Relaxed structures from a DFT study of an O vacancy holding one H in amorphous In-Ga-Zn oxide (In:Ga:Zn = 5:1:6)

They can include metastable forms and reference structures, such as a clean host or a free molecule. Learned potentials proposed many of the starting structures, and made any amorphous part.

A periodic cell (Ga6HIn30O89Zn36, charge +1), relaxed in r2SCAN:
162
Lattice="12.6607 0 0 0 12.6607 0 0 0 12.6607" pbc="T T T"
O 7.793 0.284 0.133
Zn 0.473 7.136 0.064
O 10.075 3.751 0.192
Zn 2.365 2.288 0.256
O 5.7 7.012 0.263
O 2.15 11.988 0.283
O 11.268 8 0.499
O 2.788 4.222 0.609
In 3.807 6.066 0.555
In 2.608 9.891 0.635
Zn 5.476 2.395 0.658
O 6.937 3.614 0.713
O 6.91 9.516 0.783
In 6.253 11.518 0.796
In 6.882 5.652 1.306
In 11.749 0.138 1.433
O 3.281 7.908 1.398
O 8.652 6.946 1.577
Zn 5.171 8.597 1.577
O 4.472 10.501 1.566
O 11.776 10.594 1.607
Zn 9.713 10.671 1.641
O 11.94 2.274 1.762
Zn 8.219 0.853 1.935
Ga 10.33 3.213 1.934
O 0.641 6.699 1.981
O 2.36 1.833 2.136
O 4.829 5.212 2.245
Zn 2.4 12.52 2.235
Zn 7.717 8.495 2.333
O 9.915 12.533 2.385
Zn 11.672 7.839 2.454
O 5.358 2.501 2.566
Zn 0.112 5.021 2.639
O 2.057 10.072 2.63
O 8.897 2.442 2.733
O 6.559 12.579 2.654
In 3.45 3.636 2.787
O 10.905 4.622 3.003
O 0.48 12.592 2.991
O 8.638 9.992 3.141
Zn 7.204 3.291 3.168
In 2.16 7.847 3.193
O 5.997 7.811 3.167
O 7.581 5.197 3.263
Zn 9.456 5.955 3.256
In 0.59 2.039 3.471
Zn 4.094 10.447 3.539
In 0.224 10.498 3.471
O 1.433 3.995 3.597
Zn 4.89 6.317 3.851
O 3.542 12.335 3.884
In 5.156 1.047 4.037
O 10.454 7.513 3.967
O 0.272 8.405 4.003
Zn 7.399 11.342 3.965
O 2.957 6.062 4.083
In 10.354 0.143 4.471
O 3.644 8.769 4.564
O 11.074 10.771 4.569
O 11.455 1.941 4.716
O 5.81 10.561 4.731
O 3.9 2.744 4.821
O 8.376 0.065 4.953
O 6.877 2.648 5.026
Zn 10.694 3.833 5.039
Zn 5.865 8.643 4.97
In 9.522 9.232 4.995
H 1.351 1.333 5.093
Zn 7.632 6.079 5.061
Ga 1.721 5.287 5.197
O 7.782 8.009 5.327
O 12.461 5.067 5.413
O 9.338 5.209 5.432
O 1.25 10.711 5.484
In 11.966 7.115 5.558
Zn 2.673 12.094 5.593
Zn 5.368 3.706 5.675
O 5.728 5.659 5.656
Ga 7.532 1.266 6.04
Zn 2.284 2.301 6.04
O 5.786 0.482 6.109
O 1.389 7.083 6.241
In 2.446 9.027 6.235
In 12.082 10.713 6.503
Zn 5.521 11.223 6.523
O 2.121 4.153 6.596
O 11.181 8.796 6.558
O 10.936 12.47 6.649
O 8.628 10.334 6.667
Zn 11.855 1.491 6.755
O 2.972 0.751 7.045
O 10.772 3.167 7.033
O 3.579 10.774 7.008
O 5.564 8.28 7.051
Zn 7.547 8.814 7.229
Zn 9.462 5.453 7.315
Ga 5.319 6.484 7.276
Zn 4.784 1.389 7.538
In 12.601 4.215 7.536
O 5.264 3.331 7.641
O 8.349 1.199 7.695
O 0.636 2.203 7.81
O 11.289 6.061 7.751
O 8.718 7.417 8.033
In 9.198 11.877 7.957
Zn 3.323 4.237 8.14
O 3.741 6.119 8.133
Zn 1.717 6.821 8.22
O 2.554 8.59 8.32
O 6.117 10.677 8.288
O 0.488 11.05 8.33
In 10.733 8.102 8.542
O 8.441 4.29 8.593
In 2.545 11.982 8.553
In 9.753 2.566 8.783
Ga 6.617 3.96 8.782
O 6.237 5.823 8.844
In 4.492 9.412 8.767
O 1.116 5.165 9.065
O 10.376 10.11 9.146
O 4.773 0.664 9.323
O 10.637 0.192 9.406
O 0.057 7.849 9.367
Zn 1.448 2.107 9.549
Ga 11.718 11.392 9.498
O 3.087 3.276 9.772
O 11.371 3.701 9.779
In 8.021 6.606 9.81
In 6.241 12.009 9.881
In 11.93 5.795 9.99
Zn 4.568 6.537 9.971
In 1.35 9.338 10.042
O 3.113 10.567 10.049
O 8.248 11.681 9.965
O 5.438 8.227 10.171
O 1.978 0.386 10.254
O 10.214 6.869 10.35
O 6.413 3.169 10.404
Zn 4.652 2.316 10.452
Zn 9.033 9.976 10.683
O 9.31 2.105 10.792
O 12.605 10.802 10.989
In 1.945 4.558 11.142
O 8.203 8.341 11.109
O 3.246 6.155 11.216
In 9.451 0.101 11.429
O 0.983 2.629 11.519
Zn 3.561 12.409 11.492
O 5.289 11.528 11.625
Zn 0.721 12.52 11.631
In 11.547 2.839 11.698
In 8.15 3.538 11.722
O 8.067 5.629 11.67
O 0.166 5.473 11.843
Zn 6.382 8.532 11.807
O 11.575 0.659 12.084
O 1.284 8.806 12.118
O 4.142 1.631 12.229
O 9.877 10.774 12.29
In 9.533 7.117 12.354
Zn 11.76 9.811 12.469

A periodic cell (Ga6HIn30O89Zn36, charge +1), relaxed in HSE06:
162
Lattice="12.6607 0 0 0 12.6607 0 0 0 12.6607" pbc="T T T"
O 7.818 0.232 0.139
Zn 0.482 7.16 0.056
O 10.088 3.676 0.178
Zn 2.356 2.317 0.275
O 5.709 6.974 0.287
O 2.163 11.979 0.274
O 11.261 8.008 0.476
In 3.81 6.049 0.583
In 2.627 9.889 0.638
Zn 5.468 2.419 0.687
O 6.93 3.635 0.689
O 2.749 4.239 0.667
O 6.897 9.495 0.777
In 6.255 11.493 0.793
In 6.88 5.636 1.337
In 11.74 0.143 1.445
O 3.289 7.891 1.413
O 8.651 6.933 1.559
Zn 5.174 8.574 1.587
O 4.476 10.479 1.568
O 11.764 10.606 1.606
Zn 9.707 10.691 1.647
O 11.946 2.255 1.789
Zn 8.215 0.836 1.935
Ga 10.34 3.196 1.931
O 0.63 6.707 1.974
O 2.361 1.832 2.153
Zn 2.392 12.516 2.228
O 4.821 5.191 2.27
Zn 7.717 8.483 2.327
Zn 11.67 7.843 2.43
O 9.922 12.539 2.405
O 5.375 2.499 2.595
Zn 0.138 5.006 2.602
O 2.041 10.074 2.611
O 6.542 12.567 2.641
O 8.889 2.442 2.703
In 3.442 3.624 2.807
O 10.92 4.614 2.978
O 0.479 12.589 2.984
O 8.633 9.987 3.141
Zn 7.227 3.288 3.219
O 5.997 7.803 3.187
In 2.153 7.859 3.184
O 7.592 5.199 3.266
Zn 9.475 5.946 3.259
In 0.592 2.026 3.481
Zn 4.096 10.446 3.541
In 0.22 10.508 3.463
O 1.425 3.983 3.612
Zn 4.861 6.321 3.86
O 3.538 12.334 3.885
In 5.135 1.04 4.034
O 10.46 7.528 3.953
O 0.272 8.422 3.974
Zn 7.392 11.348 3.963
O 2.924 6.08 4.078
In 10.349 0.14 4.487
O 3.621 8.775 4.56
O 11.073 10.776 4.567
O 11.452 1.929 4.719
O 5.809 10.565 4.741
O 3.909 2.746 4.825
O 8.373 0.078 4.945
Zn 10.71 3.843 5.035
Zn 5.889 8.654 4.978
In 9.528 9.238 4.987
H 1.346 1.326 5.097
O 6.916 2.689 5.078
Zn 7.622 6.078 5.059
Ga 1.709 5.293 5.195
O 7.807 8.012 5.322
O 12.454 5.099 5.417
O 9.345 5.218 5.411
In 11.989 7.149 5.508
O 1.228 10.707 5.481
Zn 2.652 12.102 5.59
Zn 5.376 3.707 5.697
O 5.718 5.675 5.667
Ga 7.534 1.269 6.042
O 5.778 0.507 6.095
Zn 2.292 2.311 6.054
O 1.379 7.108 6.228
In 2.44 9.04 6.227
O 11.193 8.786 6.547
In 12.07 10.709 6.496
Zn 5.494 11.243 6.522
O 2.114 4.168 6.591
O 8.652 10.334 6.678
O 10.938 12.462 6.653
Zn 11.845 1.496 6.761
O 10.772 3.177 7.041
O 3.55 10.789 6.986
O 2.962 0.752 7.064
O 5.594 8.291 7.058
Zn 7.589 8.788 7.219
Zn 9.488 5.46 7.289
Ga 5.323 6.502 7.288
In 12.601 4.222 7.529
Zn 4.78 1.391 7.556
O 8.373 1.194 7.684
O 5.255 3.349 7.658
O 0.628 2.222 7.807
O 11.302 6.037 7.787
O 8.757 7.399 8.028
In 9.203 11.879 7.965
O 3.75 6.139 8.142
Zn 3.296 4.269 8.156
Zn 1.688 6.841 8.209
O 2.563 8.602 8.298
O 6.065 10.714 8.296
O 0.465 11.046 8.316
In 10.77 8.083 8.533
In 2.497 11.968 8.537
O 8.428 4.31 8.571
In 9.722 2.602 8.775
Ga 6.603 3.992 8.787
O 6.254 5.857 8.85
In 4.482 9.426 8.761
O 1.113 5.16 9.058
O 10.376 10.063 9.151
O 4.821 0.711 9.349
O 10.63 0.133 9.428
O 0.089 7.846 9.352
Zn 1.459 2.117 9.546
Ga 11.708 11.338 9.503
O 3.078 3.29 9.782
O 11.343 3.693 9.794
In 8.089 6.559 9.788
In 6.227 12.008 9.895
In 11.93 5.775 9.99
Zn 4.565 6.553 9.979
In 1.376 9.322 10.048
O 3.098 10.581 10.011
O 8.228 11.664 9.952
O 1.965 0.385 10.237
O 5.351 8.269 10.209
O 6.423 3.214 10.409
O 10.253 6.891 10.354
Zn 4.664 2.356 10.462
Zn 9.013 9.955 10.666
O 9.279 2.081 10.762
O 12.613 10.762 10.986
In 1.938 4.561 11.15
O 8.193 8.307 11.082
O 3.297 6.081 11.248
In 9.44 0.081 11.406
O 0.972 2.645 11.525
Zn 3.561 12.461 11.491
O 8.138 5.604 11.635
O 5.282 11.572 11.641
Zn 0.728 12.482 11.621
In 11.539 2.788 11.67
In 8.16 3.527 11.723
O 0.187 5.504 11.822
Zn 6.384 8.478 11.804
O 11.579 0.635 12.095
O 1.374 8.783 12.094
O 4.134 1.679 12.238
In 9.528 7.121 12.342
O 9.857 10.763 12.277
Zn 11.705 9.83 12.463

A periodic cell (Ga6HIn30O89Zn36, net moment 1 μB), relaxed in r2SCAN:
162
Lattice="12.6607 0 0 0 12.6607 0 0 0 12.6607" pbc="T T T"
O 7.758 0.342 0.12
Zn 2.425 2.268 0.249
O 10.087 3.678 0.183
O 2.149 11.978 0.196
O 5.744 6.989 0.256
O 11.28 7.97 0.452
O 2.821 4.217 0.621
In 3.847 6.067 0.554
In 2.631 9.88 0.563
Zn 5.504 2.343 0.696
O 6.946 3.585 0.698
In 6.209 11.55 0.726
O 6.898 9.544 0.759
In 6.912 5.618 1.298
O 3.343 7.918 1.373
In 11.725 0.149 1.468
O 4.454 10.535 1.541
O 8.67 6.938 1.557
Zn 5.199 8.621 1.57
O 11.685 10.614 1.592
Zn 9.633 10.723 1.665
O 11.979 2.274 1.765
Zn 8.183 0.873 1.942
Ga 10.352 3.194 1.939
O 0.684 6.643 1.868
O 2.427 1.809 2.13
Zn 2.377 12.48 2.146
O 4.871 5.221 2.249
Zn 7.747 8.495 2.302
Zn 11.647 7.723 2.387
O 9.88 12.566 2.415
Zn 0.148 4.977 2.542
O 1.999 10.023 2.533
O 5.396 2.51 2.613
O 6.505 12.582 2.621
O 8.907 2.448 2.744
In 3.47 3.667 2.78
O 10.941 4.623 2.964
O 0.509 12.548 2.981
In 2.152 7.846 3.114
O 6.036 7.845 3.152
O 8.597 10.009 3.162
Zn 7.234 3.287 3.26
O 7.602 5.198 3.261
Zn 9.477 5.92 3.269
In 0.151 10.408 3.398
In 0.652 2.016 3.463
Zn 4.073 10.439 3.517
O 1.455 4.002 3.559
Zn 4.896 6.379 3.833
O 10.416 7.516 3.939
O 0.22 8.287 3.856
O 3.438 12.295 3.87
In 5.041 1.005 3.998
O 2.963 6.079 4.001
Zn 7.361 11.371 3.96
In 10.315 0.172 4.53
O 3.69 8.74 4.502
O 11.063 10.805 4.56
O 11.534 1.901 4.695
O 5.766 10.608 4.733
O 3.951 2.766 4.84
O 8.305 0.116 4.945
H 1.62 1.502 4.993
Zn 5.914 8.689 4.956
In 9.54 9.256 5.007
Zn 10.762 3.775 5.07
Ga 1.728 5.334 5.136
Zn 7.653 6.065 5.059
O 7.018 2.822 5.162
O 7.798 7.998 5.322
O 1.192 10.354 5.304
O 12.472 5.078 5.383
O 9.38 5.159 5.403
Zn 2.285 12.049 5.398
In 11.973 7.143 5.503
O 5.729 5.729 5.648
Zn 5.405 3.762 5.674
O 5.685 0.599 6.08
Ga 7.49 1.315 6.062
Zn 2.395 2.381 6.151
O 1.399 7.086 6.195
In 2.514 8.986 6.187
O 2.212 4.282 6.545
O 11.195 8.818 6.525
In 12.17 10.826 6.477
Zn 5.365 11.328 6.484
O 8.589 10.328 6.67
O 10.829 12.475 6.673
O 0.976 12.571 6.724
Zn 12.158 1.329 6.754
O 3.415 11.002 6.884
O 10.945 3.016 7.029
O 5.571 8.34 7.063
Zn 7.564 8.781 7.21
Zn 9.462 5.504 7.266
Ga 5.332 6.536 7.285
Zn 4.689 1.525 7.514
In 0.007 4.231 7.479
O 5.282 3.433 7.639
O 8.294 1.202 7.728
O 11.303 6.018 7.736
O 0.941 2.336 7.759
O 8.747 7.378 7.995
In 9.168 11.874 7.951
Zn 3.324 4.287 8.158
O 3.761 6.171 8.15
Zn 1.726 6.835 8.185
O 5.996 10.809 8.238
O 2.593 8.627 8.261
In 2.133 11.902 8.384
In 10.775 8.079 8.497
O 0.308 10.633 8.47
O 8.481 4.311 8.557
In 9.787 2.566 8.72
Ga 6.65 4 8.767
In 4.463 9.513 8.798
O 6.263 5.87 8.855
O 1.162 5.158 9.047
O 10.231 9.971 9.237
O 4.728 0.802 9.27
O 0.086 7.755 9.344
O 10.631 0.064 9.447
Zn 1.545 2.166 9.575
Ga 11.587 11.191 9.588
O 3.151 3.351 9.825
O 11.419 3.644 9.761
In 8.093 6.544 9.789
In 6.207 12.147 9.806
In 11.943 5.741 9.951
Zn 4.561 6.59 9.971
In 1.322 9.292 10.017
O 3.009 10.646 9.959
O 8.183 11.682 9.957
O 1.86 0.358 10.136
O 5.34 8.313 10.211
O 10.238 6.837 10.329
O 6.466 3.184 10.379
Zn 4.7 2.38 10.497
O 9.326 2.085 10.725
Zn 8.877 9.959 10.707
O 8.17 8.267 11.105
O 12.546 10.735 11.084
In 1.958 4.574 11.167
O 3.262 6.162 11.231
Zn 3.492 12.349 11.298
In 9.424 0.097 11.407
O 1.025 2.613 11.534
O 5.263 11.553 11.535
Zn 0.668 12.495 11.595
In 11.579 2.807 11.686
In 8.173 3.483 11.719
O 8.115 5.572 11.659
O 0.146 5.434 11.825
Zn 6.366 8.514 11.802
O 1.418 8.714 12.034
O 11.55 0.645 12.106
O 4.183 1.604 12.223
In 9.541 7.07 12.33
O 9.756 10.773 12.306
Zn 11.594 9.809 12.485
Zn 0.502 7.13 12.644

A periodic cell (Ga6HIn30O89Zn36, net moment 1 μB), relaxed in HSE06:
162
Lattice="12.6607 0 0 0 12.6607 0 0 0 12.6607" pbc="T T T"
O 7.774 0.291 0.125
O 10.099 3.616 0.166
O 2.158 11.966 0.188
Zn 2.424 2.291 0.256
O 5.748 6.958 0.282
O 11.267 7.979 0.435
In 3.848 6.05 0.579
In 2.639 9.877 0.568
Zn 5.503 2.368 0.704
O 6.94 3.615 0.665
O 2.796 4.228 0.66
In 6.211 11.522 0.732
O 6.884 9.524 0.762
In 6.907 5.607 1.329
O 3.339 7.899 1.382
In 11.716 0.155 1.475
O 8.663 6.928 1.541
O 4.452 10.511 1.543
Zn 5.194 8.601 1.584
O 11.678 10.627 1.597
Zn 9.633 10.739 1.675
O 11.978 2.258 1.787
Zn 8.178 0.854 1.943
Ga 10.357 3.183 1.932
O 0.664 6.657 1.868
O 2.42 1.811 2.136
Zn 2.37 12.483 2.143
O 4.858 5.202 2.273
Zn 7.742 8.484 2.308
Zn 11.643 7.729 2.371
O 9.89 12.572 2.433
Zn 0.165 4.969 2.515
O 1.98 10.024 2.515
O 5.418 2.494 2.619
O 6.496 12.562 2.613
O 8.894 2.451 2.706
In 3.464 3.649 2.791
O 10.947 4.618 2.937
O 0.503 12.551 2.972
In 2.143 7.862 3.108
O 6.027 7.838 3.175
O 8.598 10.002 3.166
Zn 7.251 3.285 3.294
O 7.609 5.2 3.265
Zn 9.491 5.911 3.28
In 0.15 10.424 3.395
In 0.649 2.012 3.47
Zn 4.085 10.447 3.523
O 1.446 3.996 3.565
Zn 4.865 6.376 3.845
O 0.22 8.312 3.835
O 10.424 7.527 3.931
O 3.442 12.301 3.867
In 5.027 1.012 3.998
O 2.928 6.104 4.002
Zn 7.359 11.374 3.964
In 10.318 0.168 4.543
O 3.665 8.754 4.502
O 11.067 10.81 4.565
O 11.53 1.893 4.701
O 5.77 10.608 4.747
O 3.954 2.788 4.811
O 8.313 0.128 4.936
H 1.615 1.49 4.99
Zn 5.929 8.695 4.97
In 9.549 9.262 5.008
Zn 10.768 3.783 5.073
Ga 1.716 5.334 5.133
Zn 7.64 6.072 5.057
O 7.035 2.838 5.191
O 7.821 8.007 5.319
O 1.177 10.359 5.303
O 12.463 5.112 5.385
O 9.376 5.168 5.39
Zn 2.283 12.05 5.404
In 11.997 7.178 5.463
Zn 5.406 3.757 5.688
O 5.721 5.737 5.657
O 5.691 0.613 6.066
Ga 7.492 1.314 6.061
Zn 2.399 2.381 6.161
O 1.391 7.106 6.186
In 2.501 8.999 6.178
O 2.196 4.287 6.541
O 11.204 8.81 6.517
In 12.17 10.832 6.478
Zn 5.342 11.345 6.487
O 8.614 10.332 6.683
O 10.832 12.467 6.678
O 0.969 12.57 6.734
Zn 12.149 1.335 6.762
O 3.394 11.014 6.872
O 10.933 3.039 7.037
O 5.597 8.338 7.069
Zn 9.487 5.502 7.25
Zn 7.597 8.768 7.207
Ga 5.337 6.543 7.295
Zn 4.676 1.526 7.528
In 0.004 4.242 7.472
O 5.282 3.448 7.65
O 8.321 1.2 7.711
O 0.903 2.353 7.765
O 11.312 5.997 7.772
O 8.778 7.368 7.993
In 9.176 11.884 7.954
Zn 3.308 4.303 8.162
O 3.769 6.18 8.159
Zn 1.711 6.845 8.174
O 2.604 8.635 8.238
O 5.954 10.816 8.247
In 2.116 11.894 8.378
O 8.471 4.323 8.54
In 10.805 8.062 8.489
O 0.3 10.625 8.464
In 9.763 2.598 8.715
Ga 6.641 4.027 8.772
In 4.453 9.508 8.799
O 6.281 5.898 8.858
O 1.154 5.155 9.042
O 10.24 9.928 9.243
O 4.786 0.82 9.291
O 0.111 7.757 9.332
O 10.623 0.015 9.464
Zn 1.551 2.168 9.566
Ga 11.581 11.149 9.592
O 3.141 3.355 9.827
O 11.382 3.646 9.785
In 8.141 6.524 9.77
In 6.199 12.119 9.821
O 2.998 10.651 9.93
O 8.171 11.666 9.941
In 11.944 5.731 9.954
Zn 4.565 6.594 9.979
In 1.334 9.291 10.01
O 1.857 0.357 10.122
O 5.283 8.335 10.244
O 10.268 6.858 10.333
O 6.47 3.227 10.384
Zn 4.71 2.402 10.494
O 9.289 2.062 10.699
Zn 8.88 9.944 10.695
O 8.163 8.248 11.086
O 12.552 10.708 11.08
In 1.957 4.575 11.166
O 3.312 6.097 11.257
Zn 3.495 12.376 11.301
In 9.41 0.082 11.391
O 1.016 2.629 11.534
O 8.175 5.559 11.62
O 5.26 11.573 11.554
Zn 0.675 12.466 11.584
In 11.577 2.768 11.665
In 8.183 3.486 11.71
O 0.174 5.466 11.804
Zn 6.37 8.467 11.806
O 1.482 8.706 12.01
O 11.556 0.629 12.114
O 4.18 1.638 12.224
In 9.534 7.078 12.32
O 9.747 10.771 12.297
Zn 11.564 9.826 12.487
Zn 0.505 7.155 12.641

A periodic cell (Ga6HIn30O89Zn36, charge -1), relaxed in r2SCAN:
162
Lattice="12.6607 0 0 0 12.6607 0 0 0 12.6607" pbc="T T T"
O 7.764 0.336 0.12
Zn 2.439 2.277 0.239
O 10.088 3.663 0.191
O 5.754 6.989 0.247
O 2.169 11.975 0.195
O 11.285 7.983 0.45
In 3.859 6.063 0.542
O 2.827 4.223 0.613
In 2.644 9.88 0.566
Zn 5.527 2.334 0.685
O 6.952 3.599 0.685
In 6.212 11.54 0.732
O 6.903 9.535 0.757
In 6.916 5.619 1.303
O 3.345 7.905 1.373
In 11.734 0.158 1.485
O 8.673 6.946 1.558
Zn 5.203 8.609 1.57
O 4.462 10.518 1.55
O 11.694 10.62 1.595
Zn 9.642 10.723 1.673
O 11.984 2.274 1.793
Zn 8.172 0.868 1.95
Ga 10.353 3.187 1.948
O 0.687 6.654 1.855
O 2.432 1.816 2.12
Zn 2.389 12.495 2.137
O 4.881 5.223 2.241
Zn 7.746 8.498 2.31
Zn 11.655 7.727 2.386
O 9.881 12.567 2.416
Zn 0.138 4.981 2.505
O 2.002 10.003 2.532
O 5.445 2.486 2.594
O 6.51 12.563 2.62
O 8.906 2.443 2.749
In 3.484 3.665 2.776
O 10.934 4.633 2.95
O 0.527 12.547 2.986
In 2.16 7.826 3.122
O 6.037 7.829 3.152
O 8.601 10.011 3.168
Zn 7.237 3.282 3.284
O 7.607 5.194 3.26
Zn 9.477 5.929 3.276
In 0.164 10.406 3.401
In 0.668 2.019 3.495
O 1.439 4.016 3.524
Zn 4.074 10.434 3.524
Zn 4.898 6.356 3.844
O 10.424 7.523 3.937
O 0.228 8.28 3.859
O 3.443 12.295 3.861
In 5.026 1.032 4.016
O 2.965 6.058 4.023
Zn 7.355 11.373 3.974
In 10.297 0.173 4.536
O 3.692 8.725 4.5
O 11.07 10.811 4.556
O 11.518 1.899 4.702
O 5.765 10.595 4.738
O 3.954 2.831 4.758
O 8.292 0.12 4.962
H 1.624 1.592 5.007
Zn 5.907 8.677 4.956
In 9.549 9.255 5.011
Zn 10.755 3.779 5.066
Ga 1.726 5.253 5.124
Zn 7.646 6.059 5.064
O 7.043 2.837 5.19
O 7.8 7.998 5.317
O 1.205 10.343 5.301
O 12.459 5.066 5.378
O 9.382 5.179 5.394
Zn 2.292 12.051 5.393
In 11.992 7.136 5.507
O 5.734 5.714 5.649
Zn 5.393 3.723 5.698
O 5.672 0.611 6.081
Ga 7.457 1.311 6.093
O 1.407 7.062 6.199
In 2.514 8.967 6.193
Zn 2.436 2.232 6.321
O 11.212 8.825 6.518
In 12.183 10.839 6.472
Zn 5.359 11.354 6.48
O 2.147 4.198 6.559
O 8.6 10.318 6.673
O 10.807 12.469 6.677
O 0.937 12.577 6.671
Zn 12.103 1.336 6.764
O 3.422 10.949 6.878
O 10.886 3.057 7.021
O 5.565 8.325 7.059
Zn 7.556 8.78 7.206
Zn 9.473 5.492 7.262
Ga 5.328 6.521 7.28
Zn 4.429 1.454 7.526
In 12.655 4.226 7.481
O 5.29 3.403 7.649
O 8.294 1.193 7.745
O 11.306 6.032 7.729
O 0.793 2.31 7.846
O 8.752 7.385 7.991
In 9.167 11.868 7.957
Zn 3.366 4.208 8.111
O 3.757 6.116 8.13
Zn 1.742 6.804 8.183
O 6.021 10.806 8.224
O 2.607 8.59 8.272
In 2.176 12.01 8.334
In 10.781 8.09 8.488
O 0.342 10.677 8.463
O 8.475 4.329 8.567
In 9.77 2.572 8.724
Ga 6.64 3.999 8.76
In 4.462 9.534 8.773
O 6.261 5.881 8.856
O 1.139 5.158 9.061
O 10.253 9.987 9.228
O 4.784 0.802 9.313
O 0.086 7.78 9.344
O 10.638 0.075 9.454
Zn 1.538 2.178 9.595
Ga 11.612 11.212 9.576
O 3.147 3.359 9.837
O 11.368 3.681 9.783
In 8.102 6.537 9.779
In 6.23 12.135 9.811
Zn 4.547 6.596 9.946
O 3.02 10.687 9.906
In 11.941 5.763 9.956
In 1.343 9.323 9.982
O 8.202 11.669 9.964
O 1.87 0.372 10.153
O 5.313 8.325 10.205
O 10.24 6.865 10.327
O 6.469 3.225 10.393
Zn 4.712 2.39 10.489
O 9.316 2.078 10.728
Zn 8.901 9.951 10.701
O 8.16 8.273 11.091
O 12.552 10.745 11.08
In 1.955 4.589 11.157
O 3.262 6.177 11.225
Zn 3.518 12.356 11.265
In 9.434 0.092 11.414
O 1.015 2.632 11.547
O 5.275 11.52 11.539
Zn 0.684 12.494 11.603
In 11.571 2.804 11.679
In 8.181 3.495 11.713
O 8.138 5.583 11.659
O 0.15 5.459 11.829
Zn 6.354 8.523 11.787
O 1.442 8.733 12.007
O 11.557 0.645 12.118
O 4.194 1.605 12.22
In 9.538 7.095 12.328
O 9.762 10.766 12.311
Zn 11.605 9.822 12.481
Zn 0.521 7.158 12.631

A periodic cell (Ga6HIn30O89Zn36, charge -1), relaxed in HSE06:
162
Lattice="12.6607 0 0 0 12.6607 0 0 0 12.6607" pbc="T T T"
O 7.779 0.296 0.116
Zn 2.437 2.304 0.245
O 10.103 3.601 0.176
O 2.178 11.96 0.19
O 5.757 6.959 0.27
O 11.271 7.993 0.437
O 6.942 3.635 0.642
In 3.859 6.049 0.563
In 2.649 9.872 0.574
Zn 5.533 2.35 0.684
O 2.803 4.238 0.652
In 6.217 11.511 0.734
O 6.891 9.513 0.758
In 6.907 5.609 1.338
O 3.338 7.884 1.387
In 11.73 0.167 1.493
O 8.665 6.935 1.541
O 4.46 10.49 1.547
Zn 5.198 8.585 1.584
O 11.692 10.635 1.597
Zn 9.646 10.738 1.682
O 11.988 2.257 1.827
Zn 8.166 0.849 1.946
Ga 10.361 3.173 1.941
O 0.668 6.663 1.857
O 2.432 1.816 2.123
Zn 2.386 12.497 2.132
O 4.869 5.208 2.259
Zn 7.742 8.487 2.315
Zn 11.652 7.731 2.373
O 9.892 12.572 2.429
Zn 0.154 4.967 2.477
O 1.988 10 2.519
O 5.49 2.458 2.588
O 6.509 12.532 2.6
O 8.896 2.442 2.71
In 3.483 3.651 2.777
O 10.941 4.626 2.925
O 0.525 12.548 2.978
In 2.152 7.833 3.123
O 6.03 7.817 3.172
O 8.605 10.001 3.169
Zn 7.258 3.274 3.319
O 7.617 5.192 3.264
Zn 9.493 5.92 3.284
In 0.165 10.42 3.397
In 0.673 2.006 3.515
O 1.43 4.003 3.528
Zn 4.086 10.438 3.527
O 0.231 8.304 3.839
Zn 4.864 6.35 3.858
O 10.435 7.53 3.931
O 3.449 12.299 3.854
In 4.995 1.055 4.02
O 2.928 6.073 4.036
Zn 7.35 11.375 3.971
In 10.299 0.163 4.543
O 3.669 8.733 4.502
O 11.075 10.814 4.559
O 11.511 1.884 4.716
O 3.986 2.868 4.712
O 5.768 10.59 4.748
O 8.3 0.128 4.949
H 1.652 1.602 5.008
Zn 5.921 8.681 4.967
In 9.558 9.258 5.008
Zn 10.763 3.79 5.067
Ga 1.715 5.215 5.116
Zn 7.635 6.064 5.059
O 7.073 2.861 5.226
O 7.822 8.004 5.311
O 1.189 10.349 5.302
O 12.453 5.096 5.381
O 9.38 5.187 5.381
Zn 2.292 12.048 5.394
In 12.022 7.168 5.471
Zn 5.396 3.723 5.704
O 5.728 5.731 5.657
O 5.682 0.621 6.056
Ga 7.465 1.311 6.084
O 1.397 7.087 6.199
In 2.501 8.978 6.186
Zn 2.328 2.162 6.47
O 11.22 8.817 6.508
In 12.183 10.843 6.471
Zn 5.338 11.368 6.477
O 2.111 4.18 6.568
O 8.62 10.321 6.682
O 10.805 12.451 6.682
O 0.931 12.589 6.675
Zn 12.066 1.339 6.771
O 3.399 10.967 6.858
O 10.874 3.08 7.029
O 5.592 8.328 7.065
Zn 9.496 5.497 7.244
Zn 7.589 8.766 7.198
Ga 5.331 6.532 7.288
Zn 4.434 1.456 7.535
In 12.644 4.242 7.484
O 8.321 1.19 7.725
O 5.285 3.434 7.656
O 11.314 6.016 7.763
O 0.731 2.318 7.88
O 8.783 7.377 7.987
In 9.17 11.873 7.961
Zn 3.359 4.226 8.106
O 3.764 6.129 8.137
Zn 1.725 6.817 8.173
O 5.977 10.822 8.231
O 2.621 8.603 8.253
In 2.164 12.005 8.329
O 8.462 4.343 8.544
In 10.811 8.079 8.478
O 0.335 10.679 8.455
In 9.74 2.608 8.717
Ga 6.63 4.031 8.763
In 4.456 9.532 8.776
O 6.278 5.912 8.858
O 1.128 5.16 9.062
O 10.259 9.951 9.23
O 4.841 0.827 9.324
O 0.11 7.787 9.33
O 10.628 0.029 9.473
Zn 1.552 2.178 9.603
Ga 11.605 11.175 9.578
O 3.138 3.37 9.836
O 11.33 3.691 9.802
In 8.148 6.524 9.76
In 6.22 12.115 9.824
O 3.013 10.696 9.878
O 8.188 11.655 9.948
In 11.939 5.761 9.963
Zn 4.55 6.602 9.952
In 1.356 9.326 9.974
O 1.865 0.368 10.146
O 5.263 8.347 10.234
O 10.27 6.897 10.331
O 6.475 3.262 10.391
Zn 4.722 2.414 10.481
O 9.289 2.061 10.703
Zn 8.903 9.939 10.69
O 8.155 8.257 11.074
O 12.557 10.717 11.074
In 1.951 4.599 11.15
O 3.309 6.118 11.248
Zn 3.519 12.381 11.274
In 9.42 0.081 11.396
O 1.005 2.655 11.548
In 11.566 2.767 11.65
O 8.205 5.571 11.612
O 5.272 11.545 11.555
Zn 0.689 12.461 11.596
In 8.193 3.5 11.703
O 0.176 5.495 11.811
Zn 6.359 8.475 11.79
O 1.504 8.726 11.983
O 11.565 0.633 12.127
O 4.189 1.641 12.216
In 9.531 7.102 12.319
O 9.753 10.766 12.302
Zn 11.575 9.839 12.484
Zn 0.525 7.187 12.632
